Relaxed structures from a DFT study of these cases:
- an antiparallel bilayer of SnS2 in AbC AcB stacking; at -2% biaxial strain, sites lettered from the bottom, anions in capitals
- an antiparallel bilayer of SnS2 midway between AbC AcB and AbC BaC stacking; at -2% biaxial strain, sites lettered from the bottom, anions in capitals
- an antiparallel bilayer of SnS2 in AbC CbA stacking; at -2% biaxial strain, sites lettered from the bottom, anions in capitals
- an antiparallel bilayer of SnS2 sliding from AbC AcB to AbC BaC stacking; at -2% biaxial strain, sites lettered from the bottom, anions in capitals
- an antiparallel bilayer of SnS2 with its upper layer shifted 1/6 of the cell's long diagonal from AbC CbA stacking; at -2% biaxial strain, sites lettered from the bottom, anions in capitals
- an antiparallel bilayer of SnS2 with its upper layer shifted 5/12 of the cell's long diagonal from AbC CbA stacking; at -2% biaxial strain, sites lettered from the bottom, anions in capitals

They can include metastable forms, forms that only their symmetry keeps from distorting, and reference structures, such as a clean host or a free molecule. Many lattices were held, and may come from another functional.

A free-standing sheet (2 S and 1 Sn atoms), relaxed in r2SCAN+rVV10:
3
Lattice="3.1022 -1.791 0 3.1022 1.791 0 0 0 17" pbc="T T F"
S 0 0 7.007
Sn 2.068 0 8.5
S 4.136 0 9.993

A free-standing sheet (4 S and 2 Sn atoms), relaxed in r2SCAN+rVV10:
6
Lattice="3.1022 -1.791 0 3.1022 1.791 0 0 0 24" pbc="T T F"
S 0 0 7.136
Sn 2.068 0 8.628
S 4.136 0 10.121
S 4.136 0 13.879
Sn 2.068 0 15.372
S 0 0 16.864

A free-standing sheet (4 S and 2 Sn atoms), relaxed in r2SCAN+rVV10 with the layers' lateral shift held:
6
Lattice="3.1022 -1.791 0 3.1022 1.791 0 0 0 24" pbc="T T F"
S 0.005 0 7.268
Sn 2.071 0 8.76
S 4.129 0 10.254
S 5.176 0 13.746
Sn 3.1 0 15.24
S 1.03 0 16.732

A free-standing sheet (4 S and 2 Sn atoms), relaxed in r2SCAN+rVV10:
6
Lattice="3.1022 -1.791 0 3.1022 1.791 0 0 0 24" pbc="T T F"
S 0 0 7.463
Sn 2.068 0 8.955
S 4.136 0 10.449
S 0 0 13.552
Sn 4.136 0 15.045
S 2.068 0 16.537

A free-standing sheet (4 S and 2 Sn atoms), relaxed in r2SCAN+rVV10 with the layers' lateral shift held:
6
Lattice="3.1022 -1.791 0 3.1022 1.791 0 0 0 24" pbc="T T F"
S 6.201 0 7.427
Sn 2.066 0 8.919
S 4.142 0 10.413
S 0.516 0 13.587
Sn 4.654 0 15.081
S 2.586 0 16.573

A free-standing sheet (4 S and 2 Sn atoms), relaxed in r2SCAN+rVV10 with the layers' lateral shift held:
6
Lattice="3.1022 -1.791 0 3.1022 1.791 0 0 0 24" pbc="T T F"
S 6.202 0 7.405
Sn 2.067 0 8.898
S 4.139 0 10.391
S 1.037 0 13.609
Sn 5.169 0 15.102
S 3.1 0 16.595

A free-standing sheet (2 S and 1 Sn atoms), relaxed in r2SCAN+rVV10:
3
Lattice="3.0804 -1.791 0 3.0804 1.791 0 0 0 17" pbc="T T F"
S 6.16 0 7.003
Sn 2.054 0 8.5
S 4.108 0 9.997

A free-standing sheet (2 S and 1 Sn atoms), relaxed in r2SCAN+rVV10:
3
Lattice="3.1239 -1.791 0 3.1239 1.791 0 0 0 17" pbc="T T F"
S 0.001 0 7.012
Sn 2.083 0 8.5
S 4.164 0 9.988

A free-standing sheet (2 S and 1 Sn atoms), relaxed in rev-vdW-DF2:
3
Lattice="3.1199 -1.8013 0 3.1199 1.8013 0 0 0 17" pbc="T T F"
S 0 0 6.989
Sn 2.08 0 8.5
S 4.16 0 10.011

A free-standing sheet (4 S and 2 Sn atoms), relaxed in rev-vdW-DF2:
6
Lattice="3.1199 -1.8013 0 3.1199 1.8013 0 0 0 24" pbc="T T F"
S 0 0 7.138
Sn 2.08 0 8.65
S 4.16 0 10.163
S 4.16 0 13.837
Sn 2.08 0 15.35
S 0 0 16.862

A free-standing sheet (4 S and 2 Sn atoms), relaxed in rev-vdW-DF2 with the layers' lateral shift held:
6
Lattice="3.1199 -1.8013 0 3.1199 1.8013 0 0 0 24" pbc="T T F"
S 0.007 0 7.273
Sn 2.083 0 8.785
S 4.15 0 10.298
S 5.207 0 13.702
Sn 3.117 0 15.215
S 1.035 0 16.727

A free-standing sheet (4 S and 2 Sn atoms), relaxed in rev-vdW-DF2:
6
Lattice="3.1199 -1.8013 0 3.1199 1.8013 0 0 0 24" pbc="T T F"
S 0 0 7.484
Sn 2.08 0 8.996
S 4.16 0 10.509
S 0 0 13.491
Sn 4.16 0 15.005
S 2.08 0 16.515

A free-standing sheet (4 S and 2 Sn atoms), relaxed in rev-vdW-DF2 with the layers' lateral shift held:
6
Lattice="3.1199 -1.8013 0 3.1199 1.8013 0 0 0 24" pbc="T T F"
S 6.235 0 7.448
Sn 2.078 0 8.96
S 4.167 0 10.473
S 0.519 0 13.527
Sn 4.68 0 15.04
S 2.6 0 16.552

A free-standing sheet (4 S and 2 Sn atoms), relaxed in rev-vdW-DF2 with the layers' lateral shift held:
6
Lattice="3.1199 -1.8013 0 3.1199 1.8013 0 0 0 24" pbc="T T F"
S 6.237 0 7.42
Sn 2.079 0 8.932
S 4.164 0 10.445
S 1.044 0 13.555
Sn 5.199 0 15.068
S 3.117 0 16.58

A free-standing sheet (2 S and 1 Sn atoms), relaxed in rev-vdW-DF2:
3
Lattice="3.0981 -1.8013 0 3.0981 1.8013 0 0 0 17" pbc="T T F"
S 6.195 0 6.985
Sn 2.065 0 8.5
S 4.132 0 10.015

A free-standing sheet (2 S and 1 Sn atoms), relaxed in rev-vdW-DF2:
3
Lattice="3.1418 -1.8013 0 3.1418 1.8013 0 0 0 17" pbc="T T F"
S 0.001 0 6.993
Sn 2.095 0 8.5
S 4.188 0 10.007

A free-standing sheet (2 S and 1 Sn atoms), relaxed in optB86b-vdW:
3
Lattice="3.1142 -1.798 0 3.1142 1.798 0 0 0 17" pbc="T T F"
S 0 0 6.988
Sn 2.076 0 8.5
S 4.152 0 10.012

A free-standing sheet (4 S and 2 Sn atoms), relaxed in optB86b-vdW:
6
Lattice="3.1142 -1.798 0 3.1142 1.798 0 0 0 24" pbc="T T F"
S 0 0 7.137
Sn 2.076 0 8.65
S 4.152 0 10.164
S 4.152 0 13.836
Sn 2.076 0 15.35
S 0 0 16.863

A free-standing sheet (4 S and 2 Sn atoms), relaxed in optB86b-vdW with the layers' lateral shift held:
6
Lattice="3.1142 -1.798 0 3.1142 1.798 0 0 0 24" pbc="T T F"
S 0.006 0 7.27
Sn 2.079 0 8.782
S 4.143 0 10.296
S 5.198 0 13.704
Sn 3.112 0 15.218
S 1.033 0 16.73

A free-standing sheet (4 S and 2 Sn atoms), relaxed in optB86b-vdW:
6
Lattice="3.1142 -1.798 0 3.1142 1.798 0 0 0 24" pbc="T T F"
S 0 0 7.476
Sn 2.076 0 8.989
S 4.152 0 10.503
S 0 0 13.497
Sn 4.152 0 15.012
S 2.076 0 16.523

A free-standing sheet (4 S and 2 Sn atoms), relaxed in optB86b-vdW with the layers' lateral shift held:
6
Lattice="3.1142 -1.798 0 3.1142 1.798 0 0 0 24" pbc="T T F"
S 6.223 0 7.441
Sn 2.074 0 8.953
S 4.16 0 10.468
S 0.518 0 13.532
Sn 4.672 0 15.047
S 2.596 0 16.559

A free-standing sheet (4 S and 2 Sn atoms), relaxed in optB86b-vdW with the layers' lateral shift held:
6
Lattice="3.1142 -1.798 0 3.1142 1.798 0 0 0 24" pbc="T T F"
S 6.225 0 7.413
Sn 2.075 0 8.926
S 4.157 0 10.44
S 1.042 0 13.56
Sn 5.189 0 15.074
S 3.111 0 16.587

A free-standing sheet (2 S and 1 Sn atoms), relaxed in optB86b-vdW:
3
Lattice="3.0924 -1.798 0 3.0924 1.798 0 0 0 17" pbc="T T F"
S 6.183 0 6.984
Sn 2.062 0 8.5
S 4.125 0 10.016

A free-standing sheet (2 S and 1 Sn atoms), relaxed in optB86b-vdW:
3
Lattice="3.136 -1.798 0 3.136 1.798 0 0 0 17" pbc="T T F"
S 0.001 0 6.992
Sn 2.091 0 8.5
S 4.18 0 10.008

A free-standing sheet (2 S and 1 Sn atoms), relaxed in LDA:
3
Lattice="3.0716 -1.7734 0 3.0716 1.7734 0 0 0 17" pbc="T T F"
S 0 0 7.003
Sn 2.048 0 8.5
S 4.095 0 9.997

A free-standing sheet (4 S and 2 Sn atoms), relaxed in LDA:
6
Lattice="3.0716 -1.7734 0 3.0716 1.7734 0 0 0 24" pbc="T T F"
S 0 0 7.184
Sn 2.048 0 8.681
S 4.095 0 10.179
S 4.095 0 13.821
Sn 2.048 0 15.319
S 0 0 16.816

A free-standing sheet (4 S and 2 Sn atoms), relaxed in LDA with the layers' lateral shift held:
6
Lattice="3.0716 -1.7734 0 3.0716 1.7734 0 0 0 24" pbc="T T F"
S 0.005 0 7.337
Sn 2.05 0 8.834
S 4.088 0 10.333
S 5.125 0 13.667
Sn 3.07 0 15.166
S 1.02 0 16.663

A free-standing sheet (4 S and 2 Sn atoms), relaxed in LDA:
6
Lattice="3.0716 -1.7734 0 3.0716 1.7734 0 0 0 24" pbc="T T F"
S 0 0 7.586
Sn 2.048 0 9.083
S 4.095 0 10.584
S 0 0 13.416
Sn 4.095 0 14.918
S 2.048 0 16.413

A free-standing sheet (4 S and 2 Sn atoms), relaxed in LDA with the layers' lateral shift held:
6
Lattice="3.0716 -1.7734 0 3.0716 1.7734 0 0 0 24" pbc="T T F"
S 6.137 0 7.542
Sn 2.045 0 9.039
S 4.104 0 10.541
S 0.512 0 13.46
Sn 4.608 0 14.961
S 2.56 0 16.457

A free-standing sheet (4 S and 2 Sn atoms), relaxed in LDA with the layers' lateral shift held:
6
Lattice="3.0716 -1.7734 0 3.0716 1.7734 0 0 0 24" pbc="T T F"
S 6.14 0 7.507
Sn 2.047 0 9.004
S 4.1 0 10.504
S 1.029 0 13.496
Sn 5.118 0 14.996
S 3.068 0 16.493

A free-standing sheet (2 S and 1 Sn atoms), relaxed in LDA:
3
Lattice="3.0501 -1.7734 0 3.0501 1.7734 0 0 0 17" pbc="T T F"
S 6.098 0 6.999
Sn 2.033 0 8.5
S 4.069 0 10.001

A free-standing sheet (2 S and 1 Sn atoms), relaxed in LDA:
3
Lattice="3.0931 -1.7734 0 3.0931 1.7734 0 0 0 17" pbc="T T F"
S 0.001 0 7.008
Sn 2.062 0 8.5
S 4.123 0 9.992

A free-standing sheet (4 S and 2 Sn atoms), relaxed in r2SCAN+rVV10 with the layers' lateral shift held:
6
Lattice="3.1022 -1.791 0 3.1022 1.791 0 0 0 24" pbc="T T F"
S 3.101 1.785 7.349
Sn 2.067 -0.002 8.842
S 4.138 0.008 10.335
S 1.036 0.44 13.665
Sn 5.17 0.45 15.158
S 3.101 0.453 16.651
